Relaxed structures from a DFT study of Fe on Al's site in AlN (P63mc)

They can include metastable forms and reference structures, such as a clean host or a free molecule. Learned potentials proposed many of the starting structures, and made any amorphous part.

A periodic cell (Al149FeN150, charge +1, net moment 4 μB), relaxed in r2SCAN:
300
Lattice="15.5355 0 0 -7.7677 13.4541 0 0 0 14.9367" pbc="T T T"
Al -0.011 1.8 0.001
Al 3.077 1.816 0.007
Al 6.242 1.816 0.007
Al 9.331 1.8 0.001
Al 12.428 1.796 0
Al -1.556 4.484 0
Al 1.548 4.491 0.001
Al 4.66 4.49 0.001
Al 7.772 4.491 0.001
Al 10.876 4.484 0
Al -3.108 7.164 0.001
Al 0.002 7.168 0.001
Al 3.107 7.176 0
Al 6.213 7.176 0
Al 9.318 7.168 0
Al -4.666 9.831 0.007
Al -1.55 9.83 0.007
Al 1.557 9.864 0.001
Al 4.66 9.866 0
Al 7.762 9.864 0.001
Al -6.248 12.571 0.007
Al 0.033 12.571 0.007
Al 3.114 12.559 0.001
Al 6.206 12.559 0
N -0.002 1.795 1.9
N 3.1 1.799 1.899
N 6.22 1.799 1.899
N 9.322 1.795 1.9
N 12.428 1.795 1.9
N -1.555 4.484 1.9
N 1.551 4.486 1.9
N 4.66 4.484 1.901
N 7.769 4.486 1.9
N 10.875 4.484 1.9
N -3.108 7.174 1.9
N -0.001 7.173 1.9
N 3.106 7.175 1.9
N 6.214 7.175 1.9
N 9.321 7.173 1.9
N -4.662 9.858 1.899
N -1.553 9.858 1.899
N 1.553 9.867 1.901
N 4.66 9.867 1.9
N 7.767 9.867 1.901
N -6.223 12.56 1.899
N -3.108 12.557 1.852
N 0.007 12.56 1.899
N 3.108 12.559 1.9
N 6.212 12.559 1.9
Al 1.544 0.902 2.496
Al 4.66 0.948 2.48
Al 7.776 0.902 2.496
Al 10.877 0.898 2.492
Al 13.978 0.898 2.492
Al -0.003 3.59 2.492
Al 3.103 3.6 2.494
Al 6.217 3.6 2.494
Al 9.323 3.59 2.492
Al 12.428 3.588 2.491
Al -1.554 6.276 2.492
Al 1.554 6.279 2.492
Al 4.66 6.281 2.491
Al 7.766 6.279 2.492
Al 10.874 6.276 2.492
Al -3.108 8.959 2.496
Al 0.008 8.96 2.494
Al 3.109 8.968 2.491
Al 6.211 8.968 2.491
Al 9.312 8.96 2.494
Al -4.706 11.635 2.479
Al -1.51 11.635 2.48
Al 1.565 11.657 2.494
Al 4.66 11.659 2.492
Al 7.755 11.657 2.494
N 1.553 0.897 4.39
N 4.66 0.887 4.37
N 7.767 0.897 4.39
N 10.874 0.897 4.391
N 13.982 0.897 4.391
N 0 3.588 4.391
N 3.107 3.586 4.391
N 6.213 3.586 4.391
N 9.32 3.588 4.391
N 12.428 3.588 4.39
N -1.554 6.279 4.391
N 1.553 6.279 4.391
N 4.66 6.278 4.39
N 7.767 6.279 4.391
N 10.874 6.279 4.391
N -3.108 8.969 4.39
N -0.002 8.971 4.391
N 3.106 8.97 4.39
N 6.214 8.97 4.39
N 9.322 8.971 4.391
N -4.652 11.665 4.37
N -1.563 11.665 4.37
N 1.551 11.66 4.391
N 4.66 11.66 4.391
N 7.769 11.66 4.391
Al -0.004 1.796 4.982
Al 3.103 1.795 4.979
Al 6.217 1.795 4.979
Al 9.324 1.796 4.982
Al 12.428 1.795 4.981
Al -1.555 4.484 4.981
Al 1.552 4.485 4.982
Al 4.66 4.487 4.982
Al 7.768 4.486 4.982
Al 10.875 4.484 4.981
Al -3.108 7.172 4.982
Al -0.001 7.174 4.982
Al 3.107 7.176 4.981
Al 6.213 7.176 4.981
Al 9.321 7.174 4.982
Al -4.66 9.863 4.979
Al -1.555 9.863 4.979
Al 1.555 9.865 4.982
Al 4.66 9.866 4.981
Al 7.765 9.865 4.982
Al -6.218 12.56 4.979
Al -3.108 12.557 4.987
Al 0.002 12.56 4.979
Al 3.108 12.558 4.982
Al 6.212 12.558 4.982
N 0.001 1.793 6.881
N 3.11 1.791 6.878
N 6.21 1.791 6.878
N 9.319 1.793 6.881
N 12.428 1.794 6.88
N -1.554 4.485 6.88
N 1.554 4.484 6.881
N 4.66 4.484 6.881
N 7.766 4.484 6.881
N 10.874 4.485 6.88
N -3.108 7.178 6.881
N -0.001 7.177 6.881
N 3.106 7.176 6.88
N 6.213 7.176 6.88
N 9.321 7.177 6.881
N -4.661 9.871 6.878
N -1.555 9.871 6.878
N 1.552 9.867 6.881
N 4.66 9.866 6.88
N 7.768 9.867 6.881
N -6.211 12.556 6.878
N -3.108 12.557 6.881
N -0.005 12.556 6.878
N 3.105 12.557 6.881
N 6.215 12.557 6.881
Al 1.553 0.897 7.469
Al 4.66 0.898 7.476
Al 7.767 0.897 7.469
Al 10.875 0.897 7.47
Al 13.981 0.897 7.47
Al -0.001 3.588 7.47
Al 3.107 3.589 7.469
Al 6.213 3.589 7.469
Al 9.321 3.588 7.47
Al 12.428 3.588 7.469
Al -1.554 6.278 7.47
Al 1.553 6.279 7.469
Al 4.66 6.28 7.47
Al 7.766 6.279 7.469
Al 10.874 6.278 7.47
Al -3.108 8.969 7.469
Al 0 8.969 7.469
Al 3.107 8.969 7.47
Al 6.213 8.969 7.47
Al 9.32 8.969 7.469
Al -4.662 11.66 7.476
Al -1.554 11.66 7.476
Al 1.554 11.66 7.469
Al 4.66 11.66 7.469
Al 7.766 11.66 7.469
N 1.555 0.896 9.373
N 4.66 0.895 9.379
N 7.765 0.896 9.373
N 10.874 0.897 9.369
N 13.981 0.897 9.369
N -0.001 3.588 9.369
N 3.107 3.586 9.371
N 6.213 3.586 9.371
N 9.32 3.588 9.369
N 12.428 3.588 9.369
N -1.554 6.279 9.369
N 1.553 6.279 9.369
N 4.66 6.278 9.369
N 7.767 6.279 9.369
N 10.874 6.279 9.369
N -3.108 8.971 9.373
N -0.002 8.971 9.371
N 3.106 8.97 9.369
N 6.214 8.97 9.369
N 9.322 8.971 9.371
N -4.66 11.661 9.379
N -1.556 11.661 9.379
N 1.551 11.661 9.371
N 4.66 11.66 9.369
N 7.769 11.661 9.371
Al -0.003 1.795 9.957
Al 3.104 1.797 9.959
Al 6.216 1.797 9.959
Al 9.323 1.795 9.957
Al 12.428 1.795 9.957
Al -1.555 4.484 9.957
Al 1.552 4.486 9.957
Al 4.66 4.486 9.958
Al 7.768 4.486 9.957
Al 10.875 4.484 9.957
Al -3.108 7.173 9.957
Al -0.001 7.174 9.957
Al 3.107 7.176 9.958
Al 6.213 7.176 9.958
Al 9.32 7.174 9.957
Al -4.663 9.863 9.959
Al -1.553 9.863 9.959
Al 1.554 9.866 9.958
Al 4.66 9.866 9.958
Al 7.766 9.866 9.958
Al -6.218 12.558 9.959
Al -3.108 12.557 9.96
Al 0.003 12.558 9.959
Al 3.108 12.558 9.957
Al 6.212 12.558 9.957
N -0.001 1.794 11.858
N 3.107 1.793 11.867
N 6.213 1.793 11.867
N 9.321 1.794 11.858
N 12.428 1.794 11.858
N -1.555 4.485 11.858
N 1.552 4.485 11.858
N 4.66 4.485 11.859
N 7.768 4.484 11.858
N 10.874 4.485 11.858
N -3.108 7.175 11.858
N -0.001 7.175 11.858
N 3.106 7.176 11.858
N 6.214 7.176 11.858
N 9.321 7.175 11.858
N -4.661 9.867 11.867
N -1.555 9.867 11.867
N 1.553 9.867 11.859
N 4.66 9.867 11.858
N 7.767 9.867 11.859
N -6.214 12.558 11.867
N -3.108 12.557 11.88
N -0.001 12.557 11.867
N 3.106 12.558 11.858
N 6.213 12.558 11.858
Al 1.546 0.901 12.447
Al 4.66 0.904 12.431
Al 7.774 0.901 12.447
Al 10.876 0.897 12.446
Al 13.979 0.897 12.446
Al -0.002 3.59 12.446
Al 3.105 3.595 12.447
Al 6.215 3.595 12.447
Al 9.322 3.59 12.446
Al 12.428 3.588 12.446
Al -1.554 6.276 12.446
Al 1.554 6.279 12.445
Al 4.66 6.281 12.447
Al 7.766 6.279 12.445
Al 10.873 6.276 12.446
Al -3.108 8.962 12.447
Al 0.005 8.965 12.447
Al 3.108 8.968 12.447
Al 6.212 8.968 12.447
Al 9.315 8.965 12.447
Al -4.668 11.657 12.431
Al -1.548 11.657 12.431
Al 1.56 11.658 12.447
Al 4.66 11.66 12.445
Al 7.76 11.658 12.447
N 1.548 0.9 14.349
N 7.771 0.9 14.349
N 10.875 0.897 14.347
N 13.98 0.897 14.347
N -0.001 3.589 14.347
N 3.104 3.594 14.348
N 6.216 3.594 14.348
N 9.321 3.589 14.347
N 12.428 3.588 14.347
N -1.553 6.278 14.347
N 1.554 6.279 14.346
N 4.66 6.279 14.347
N 7.766 6.279 14.346
N 10.873 6.278 14.347
N -3.108 8.964 14.349
N 0.004 8.964 14.348
N 3.107 8.969 14.347
N 6.213 8.969 14.347
N 9.316 8.964 14.348
N 1.56 11.659 14.348
N 4.66 11.659 14.346
N 7.76 11.659 14.348
N 4.66 0.935 14.367
N -4.694 11.641 14.367
N -1.522 11.641 14.368
Fe -3.108 12.557 14.919

A periodic cell (Al149FeN150, net moment 5 μB), relaxed in r2SCAN:
300
Lattice="15.5355 0 0 -7.7677 13.4541 0 0 0 14.9367" pbc="T T T"
Al 0.001 1.795 0.001
Al 3.106 1.795 0.001
Al 6.211 1.795 0.001
Al 9.312 1.805 0.003
Al 12.437 1.805 0.003
Al -1.552 4.488 0.001
Al 1.554 4.484 0.001
Al 4.659 4.484 0.001
Al 7.764 4.488 0.001
Al 10.874 4.486 0
Al -3.108 7.176 0
Al -0.002 7.172 0.001
Al 3.106 7.173 0.001
Al 6.215 7.172 0.001
Al 9.321 7.176 0
Al -4.661 9.866 0
Al -1.555 9.866 0
Al 1.548 9.853 0.003
Al 4.665 9.853 0.003
Al 7.768 9.866 0
Al -6.211 12.558 0.001
Al -3.112 12.558 0.001
Al -0.015 12.559 0.003
Al 6.227 12.559 0.003
N -0.001 1.794 1.901
N 3.106 1.794 1.901
N 6.214 1.794 1.901
N 9.319 1.796 1.903
N 12.429 1.796 1.903
N -1.553 4.486 1.902
N 1.553 4.485 1.901
N 4.66 4.485 1.901
N 7.766 4.486 1.902
N 10.874 4.485 1.901
N -3.108 7.176 1.901
N -0.001 7.174 1.902
N 3.106 7.176 1.901
N 6.214 7.174 1.902
N 9.32 7.176 1.901
N -4.661 9.867 1.901
N -1.554 9.866 1.901
N 1.552 9.864 1.903
N 4.661 9.864 1.903
N 7.767 9.866 1.901
N -6.214 12.558 1.902
N -3.109 12.558 1.902
N -0.003 12.557 1.903
N 6.216 12.557 1.903
N 3.106 12.557 1.965
Al 1.553 0.897 2.491
Al 4.66 0.897 2.491
Al 7.767 0.897 2.492
Al 10.874 0.909 2.5
Al 13.981 0.897 2.492
Al 0 3.588 2.491
Al 3.106 3.588 2.491
Al 6.213 3.588 2.491
Al 9.32 3.59 2.491
Al 12.429 3.59 2.491
Al -1.554 6.279 2.491
Al 1.553 6.278 2.491
Al 4.66 6.278 2.491
Al 7.767 6.279 2.491
Al 10.874 6.279 2.49
Al -3.108 8.969 2.49
Al -0.002 8.967 2.491
Al 3.106 8.969 2.492
Al 6.215 8.967 2.491
Al 9.321 8.969 2.49
Al -4.661 11.66 2.491
Al -1.557 11.66 2.491
Al 1.543 11.655 2.5
Al 4.67 11.655 2.5
Al 7.77 11.66 2.491
N 1.553 0.897 4.391
N 4.66 0.897 4.391
N 7.767 0.897 4.392
N 10.874 0.903 4.399
N 13.981 0.897 4.392
N 0 3.588 4.391
N 3.106 3.588 4.391
N 6.213 3.588 4.391
N 9.32 3.589 4.391
N 12.428 3.589 4.391
N -1.555 6.279 4.391
N 1.553 6.278 4.391
N 4.66 6.278 4.391
N 7.767 6.279 4.391
N 10.874 6.279 4.39
N -3.108 8.969 4.39
N -0.002 8.968 4.391
N 3.106 8.969 4.392
N 6.214 8.968 4.391
N 9.321 8.969 4.39
N -4.661 11.66 4.391
N -1.556 11.66 4.391
N 1.548 11.657 4.399
N 4.665 11.657 4.399
N 7.768 11.66 4.391
Al 0 1.794 4.98
Al 3.106 1.794 4.98
Al 6.213 1.794 4.98
Al 9.319 1.796 4.983
Al 12.429 1.796 4.983
Al -1.554 4.485 4.98
Al 1.553 4.485 4.98
Al 4.66 4.485 4.98
Al 7.766 4.485 4.98
Al 10.874 4.486 4.98
Al -3.108 7.176 4.98
Al -0.001 7.175 4.98
Al 3.106 7.175 4.98
Al 6.214 7.175 4.98
Al 9.321 7.176 4.98
Al -4.661 9.866 4.98
Al -1.555 9.866 4.98
Al 1.552 9.864 4.983
Al 4.661 9.864 4.983
Al 7.768 9.866 4.98
Al -6.214 12.557 4.98
Al -3.109 12.557 4.98
Al -0.003 12.557 4.983
Al 3.106 12.557 4.975
Al 6.216 12.557 4.983
N 0 1.795 6.879
N 3.106 1.794 6.88
N 6.213 1.795 6.879
N 9.319 1.795 6.882
N 12.429 1.795 6.882
N -1.554 4.485 6.88
N 1.553 4.485 6.88
N 4.66 4.485 6.88
N 7.767 4.485 6.88
N 10.874 4.485 6.88
N -3.108 7.176 6.88
N -0.001 7.175 6.88
N 3.106 7.175 6.879
N 6.214 7.175 6.88
N 9.321 7.176 6.88
N -4.661 9.866 6.88
N -1.555 9.866 6.88
N 1.552 9.865 6.882
N 4.66 9.865 6.882
N 7.768 9.866 6.88
N -6.214 12.558 6.88
N -3.108 12.558 6.88
N -0.002 12.558 6.882
N 3.106 12.557 6.878
N 6.215 12.558 6.882
Al 1.553 0.897 7.469
Al 4.66 0.897 7.469
Al 7.766 0.898 7.469
Al 10.874 0.897 7.467
Al 13.983 0.898 7.469
Al 0 3.588 7.469
Al 3.106 3.588 7.469
Al 6.213 3.588 7.469
Al 9.32 3.589 7.469
Al 12.428 3.589 7.469
Al -1.554 6.279 7.469
Al 1.553 6.278 7.469
Al 4.66 6.278 7.469
Al 7.767 6.279 7.469
Al 10.874 6.279 7.47
Al -3.108 8.969 7.47
Al -0.002 8.969 7.469
Al 3.106 8.968 7.469
Al 6.215 8.969 7.469
Al 9.321 8.969 7.47
Al -4.661 11.66 7.469
Al -1.556 11.66 7.469
Al 1.553 11.66 7.467
Al 4.66 11.66 7.467
Al 7.768 11.66 7.469
N 1.553 0.897 9.369
N 4.66 0.897 9.369
N 7.765 0.898 9.367
N 10.874 0.897 9.368
N 13.983 0.898 9.367
N -0.001 3.588 9.369
N 3.106 3.588 9.369
N 6.213 3.588 9.369
N 9.321 3.589 9.368
N 12.428 3.589 9.368
N -1.554 6.279 9.369
N 1.553 6.278 9.369
N 4.66 6.278 9.369
N 7.767 6.279 9.369
N 10.874 6.279 9.37
N -3.108 8.969 9.37
N -0.002 8.969 9.368
N 3.106 8.968 9.367
N 6.215 8.969 9.368
N 9.321 8.969 9.37
N -4.661 11.66 9.369
N -1.556 11.66 9.368
N 1.552 11.66 9.368
N 4.66 11.66 9.368
N 7.768 11.66 9.368
Al 0 1.794 9.958
Al 3.106 1.794 9.958
Al 6.213 1.794 9.958
Al 9.319 1.795 9.954
Al 12.429 1.795 9.954
Al -1.554 4.485 9.958
Al 1.553 4.485 9.958
Al 4.66 4.485 9.958
Al 7.767 4.485 9.958
Al 10.874 4.485 9.959
Al -3.108 7.176 9.959
Al -0.001 7.175 9.958
Al 3.106 7.175 9.958
Al 6.214 7.175 9.958
Al 9.321 7.176 9.959
Al -4.661 9.866 9.959
Al -1.555 9.866 9.959
Al 1.553 9.864 9.954
Al 4.66 9.864 9.954
Al 7.767 9.866 9.959
Al -6.214 12.557 9.958
Al -3.108 12.557 9.958
Al -0.003 12.558 9.954
Al 3.106 12.557 9.956
Al 6.215 12.558 9.954
N 0 1.795 11.859
N 3.106 1.794 11.859
N 6.212 1.795 11.859
N 9.317 1.796 11.853
N 12.431 1.796 11.853
N -1.553 4.485 11.858
N 1.553 4.485 11.859
N 4.66 4.485 11.859
N 7.766 4.485 11.858
N 10.874 4.485 11.859
N -3.108 7.176 11.859
N -0.001 7.175 11.858
N 3.106 7.174 11.859
N 6.214 7.175 11.858
N 9.321 7.176 11.859
N -4.661 9.866 11.859
N -1.554 9.867 11.859
N 1.553 9.862 11.853
N 4.66 9.862 11.853
N 7.767 9.867 11.859
N -6.214 12.558 11.858
N -3.109 12.558 11.858
N -0.004 12.56 11.853
N 3.106 12.557 11.859
N 6.217 12.56 11.853
Al 1.553 0.897 12.448
Al 4.659 0.897 12.448
Al 7.766 0.897 12.446
Al 10.874 0.904 12.435
Al 13.982 0.897 12.446
Al 0 3.588 12.448
Al 3.106 3.588 12.448
Al 6.213 3.588 12.448
Al 9.319 3.589 12.448
Al 12.429 3.589 12.448
Al -1.554 6.279 12.448
Al 1.553 6.278 12.448
Al 4.66 6.278 12.448
Al 7.767 6.279 12.448
Al 10.874 6.279 12.448
Al -3.108 8.969 12.448
Al -0.001 8.968 12.448
Al 3.106 8.969 12.446
Al 6.214 8.968 12.448
Al 9.321 8.969 12.448
Al -4.661 11.66 12.448
Al -1.555 11.661 12.448
Al 1.547 11.657 12.435
Al 4.666 11.657 12.435
Al 7.768 11.661 12.448
N 1.554 0.898 14.348
N 4.659 0.898 14.348
N 7.765 0.898 14.347
N 13.983 0.898 14.347
N 10.874 0.963 14.326
N 0 3.589 14.348
N 3.106 3.588 14.348
N 6.212 3.589 14.348
N 9.315 3.596 14.348
N 12.433 3.596 14.348
N -1.555 6.279 14.348
N 1.553 6.277 14.348
N 4.66 6.277 14.348
N 7.767 6.279 14.348
N 10.874 6.28 14.348
N -3.109 8.969 14.348
N -0.006 8.961 14.348
N 3.106 8.967 14.347
N 6.218 8.961 14.348
N 9.321 8.969 14.348
N 1.496 11.628 14.326
N 4.717 11.628 14.326
N -4.661 11.66 14.348
N -1.564 11.661 14.348
N 7.777 11.661 14.348
Fe 3.106 12.557 14.933

A periodic cell (Al149FeN150, charge -1, net moment 4 μB), relaxed in r2SCAN:
300
Lattice="15.5355 0 0 -7.7677 13.4541 0 0 0 14.9367" pbc="T T T"
Al -0.005 1.79 0.001
Al 3.106 1.794 0.002
Al 6.216 1.79 0.001
Al 9.321 1.804 0.004
Al 12.426 1.804 0.004
Al -1.551 4.489 0.004
Al 1.553 4.482 0.002
Al 4.659 4.482 0.002
Al 7.763 4.489 0.004
Al 10.873 4.482 -0.001
Al -3.107 7.176 0.001
Al -0.003 7.169 0.003
Al 3.106 7.176 0.001
Al 6.214 7.169 0.003
Al 9.319 7.176 0.001
Al -4.662 9.867 0
Al 1.544 9.862 0
Al 4.667 9.863 0
Al -6.213 12.557 0.002
Al -3.111 12.558 0.002
N 0 1.795 1.903
N 3.106 1.795 1.903
N 6.212 1.795 1.903
N 9.315 1.805 1.909
N 12.431 1.805 1.909
N -1.551 4.489 1.905
N 1.553 4.484 1.903
N 4.658 4.484 1.903
N 7.763 4.489 1.905
N 10.873 4.488 1.903
N -3.108 7.176 1.902
N -0.001 7.173 1.905
N 3.106 7.175 1.903
N 6.212 7.173 1.905
N 9.319 7.176 1.902
N -4.662 9.867 1.902
N -1.555 9.866 1.901
N 1.55 9.864 1.906
N 4.661 9.864 1.906
N 7.767 9.866 1.901
N -6.213 12.558 1.904
N -3.111 12.558 1.904
N -0.007 12.558 1.903
N 6.219 12.558 1.903
N 3.106 12.573 2.055
Al 1.551 0.897 2.49
Al 4.66 0.897 2.49
Al 7.772 0.895 2.488
Al 10.873 0.902 2.505
Al 13.975 0.895 2.488
Al -0.002 3.587 2.491
Al 3.106 3.587 2.491
Al 6.213 3.587 2.491
Al 9.319 3.591 2.491
Al 12.428 3.591 2.491
Al -1.554 6.28 2.492
Al 1.553 6.279 2.49
Al 4.658 6.279 2.49
Al 7.765 6.28 2.492
Al 10.873 6.28 2.489
Al -3.107 8.971 2.488
Al 0.001 8.972 2.489
Al 3.106 8.976 2.488
Al 6.21 8.972 2.489
Al 9.319 8.971 2.488
Al -4.662 11.661 2.491
Al -1.553 11.662 2.487
Al 1.559 11.67 2.49
Al 4.652 11.67 2.49
Al 7.764 11.662 2.487
N 1.553 0.898 4.391
N 4.658 0.898 4.391
N 7.765 0.898 4.393
N 10.873 0.922 4.414
N 13.982 0.898 4.393
N 0 3.589 4.392
N 3.106 3.588 4.392
N 6.212 3.589 4.392
N 9.318 3.595 4.394
N 12.429 3.595 4.393
N -1.555 6.28 4.393
N 1.552 6.277 4.391
N 4.659 6.277 4.391
N 7.767 6.28 4.393
N 10.873 6.281 4.391
N -3.109 8.97 4.39
N -0.005 8.966 4.391
N 3.106 8.968 4.393
N 6.216 8.966 4.391
N 9.321 8.97 4.39
N -4.662 11.66 4.392
N -1.56 11.66 4.391
N 1.535 11.651 4.406
N 4.676 11.651 4.406
N 7.771 11.66 4.391
Al 3.106 12.559 4.943
Al -0.002 1.794 4.978
Al 3.106 1.794 4.98
Al 6.214 1.794 4.978
Al 9.318 1.8 4.983
Al 12.429 1.8 4.983
Al -1.554 4.487 4.98
Al 1.552 4.485 4.98
Al 4.659 4.485 4.98
Al 7.766 4.487 4.98
Al 10.873 4.487 4.98
Al -3.109 7.177 4.98
Al -0.001 7.176 4.979
Al 3.106 7.177 4.978
Al 6.213 7.176 4.979
Al 9.32 7.177 4.98
Al -4.662 9.867 4.979
Al -1.555 9.867 4.977
Al 1.55 9.866 4.979
Al 4.662 9.866 4.979
Al 7.766 9.867 4.977
Al -6.215 12.557 4.979
Al -3.109 12.557 4.979
Al -0.003 12.556 4.98
Al 6.215 12.556 4.98
N 0.001 1.796 6.878
N 3.106 1.794 6.88
N 6.21 1.796 6.878
N 9.316 1.798 6.883
N 12.431 1.798 6.883
N -1.554 4.486 6.881
N 1.553 4.484 6.88
N 4.659 4.484 6.88
N 7.765 4.486 6.881
N 10.873 4.487 6.88
N -3.109 7.176 6.881
N -0.002 7.174 6.879
N 3.106 7.172 6.877
N 6.213 7.174 6.879
N 9.32 7.176 6.881
N -4.662 9.866 6.88
N -1.556 9.866 6.878
N 1.551 9.862 6.88
N 4.66 9.862 6.88
N 7.768 9.866 6.878
N -6.214 12.558 6.879
N -3.11 12.558 6.879
N -0.006 12.559 6.881
N 3.106 12.558 6.862
N 6.217 12.559 6.881
Al 1.552 0.897 7.469
Al 4.659 0.897 7.469
Al 7.765 0.898 7.467
Al 10.873 0.894 7.458
Al 13.982 0.898 7.467
Al -0.001 3.588 7.47
Al 3.106 3.588 7.47
Al 6.213 3.588 7.47
Al 9.32 3.589 7.47
Al 12.427 3.589 7.47
Al -1.555 6.279 7.47
Al 1.552 6.279 7.469
Al 4.659 6.279 7.469
Al 7.766 6.279 7.47
Al 10.873 6.279 7.471
Al -3.108 8.97 7.47
Al -0.002 8.969 7.467
Al 3.106 8.968 7.464
Al 6.213 8.969 7.467
Al 9.319 8.97 7.47
Al -4.662 11.661 7.469
Al -1.555 11.66 7.468
Al 1.556 11.662 7.457
Al 4.656 11.662 7.457
Al 7.767 11.66 7.468
N 1.552 0.897 9.369
N 4.659 0.897 9.369
N 7.764 0.899 9.362
N 10.873 0.897 9.359
N 13.983 0.899 9.362
N -0.001 3.588 9.369
N 3.106 3.587 9.37
N 6.212 3.588 9.369
N 9.32 3.591 9.368
N 12.427 3.591 9.368
N -1.555 6.279 9.369
N 1.552 6.277 9.368
N 4.659 6.277 9.368
N 7.767 6.279 9.369
N 10.873 6.279 9.371
N -3.109 8.969 9.37
N -0.004 8.967 9.364
N 3.106 8.965 9.359
N 6.216 8.967 9.364
N 9.32 8.969 9.37
N -4.662 11.66 9.369
N -1.557 11.658 9.365
N 1.553 11.66 9.358
N 4.659 11.66 9.358
N 7.769 11.658 9.365
Al -0.003 1.793 9.96
Al 3.106 1.793 9.96
Al 6.214 1.793 9.96
Al 9.321 1.792 9.954
Al 12.426 1.792 9.954
Al -1.556 4.484 9.96
Al 1.552 4.485 9.96
Al 4.66 4.485 9.96
Al 7.767 4.484 9.96
Al 10.873 4.483 9.962
Al -3.108 7.176 9.961
Al -0.001 7.176 9.959
Al 3.106 7.176 9.959
Al 6.213 7.176 9.959
Al 9.32 7.176 9.961
Al -4.662 9.867 9.961
Al -1.553 9.867 9.961
Al 1.554 9.866 9.95
Al 4.658 9.866 9.95
Al 7.765 9.867 9.961
Al -6.217 12.556 9.96
Al -3.107 12.556 9.96
Al 0 12.558 9.952
Al 3.106 12.558 9.96
Al 6.212 12.558 9.952
N 9.314 1.797 11.846
N 12.433 1.797 11.846
N 1.553 9.855 11.839
N 4.658 9.855 11.839
N -0.008 12.562 11.841
N 6.22 12.562 11.841
N 0 1.794 11.859
N 3.106 1.793 11.859
N 6.211 1.794 11.859
N -1.554 4.485 11.858
N 1.552 4.483 11.859
N 4.659 4.483 11.859
N 7.765 4.485 11.858
N 10.873 4.484 11.861
N -3.108 7.175 11.86
N -0.002 7.173 11.857
N 3.106 7.171 11.857
N 6.213 7.173 11.857
N 9.32 7.175 11.86
N -4.662 9.866 11.86
N -1.554 9.866 11.859
N 7.765 9.866 11.859
N -6.214 12.557 11.857
N -3.11 12.557 11.857
N 3.106 12.557 11.856
Al 1.551 0.896 12.449
Al 4.661 0.896 12.449
Al 7.771 0.894 12.448
Al 13.976 0.894 12.448
Al 3.106 3.587 12.449
Al 1.552 6.278 12.449
Al 4.659 6.278 12.449
Al 3.106 8.972 12.446
Al 10.873 0.903 12.461
Al -0.002 3.586 12.45
Al 6.214 3.586 12.45
Al 9.319 3.583 12.454
Al 12.428 3.583 12.454
Al -1.554 6.278 12.45
Al 7.765 6.278 12.45
Al 10.873 6.277 12.452
Al -3.107 8.97 12.451
Al 0.004 8.97 12.452
Al 6.207 8.97 12.452
Al 9.318 8.97 12.451
Al -4.662 11.661 12.45
Al -1.551 11.663 12.452
Al 1.545 11.654 12.452
Al 4.666 11.654 12.452
Al 7.762 11.663 12.452
N 1.554 0.898 14.35
N 4.657 0.898 14.35
N 7.764 0.897 14.348
N 13.983 0.897 14.348
N 10.874 1.031 14.32
N 3.106 3.586 14.349
N -1.555 6.278 14.349
N 1.553 6.273 14.35
N 4.659 6.273 14.35
N 7.766 6.278 14.349
N -0.012 8.946 14.349
N 6.223 8.945 14.349
N -3.11 8.969 14.35
N 3.106 8.96 14.346
N 9.321 8.969 14.35
N 1.444 11.583 14.3
N 4.768 11.584 14.3
N -4.662 11.661 14.349
N -1.575 11.662 14.349
N 7.786 11.662 14.349
N 0.001 3.587 14.35
N 6.21 3.587 14.35
N 9.307 3.608 14.351
N 12.44 3.608 14.351
N 10.873 6.281 14.35
Al -1.55 9.868 14.934
Al 7.762 9.868 14.934
Al 0.003 12.545 14.933
Al 6.208 12.545 14.933
Fe 3.105 12.571 14.923
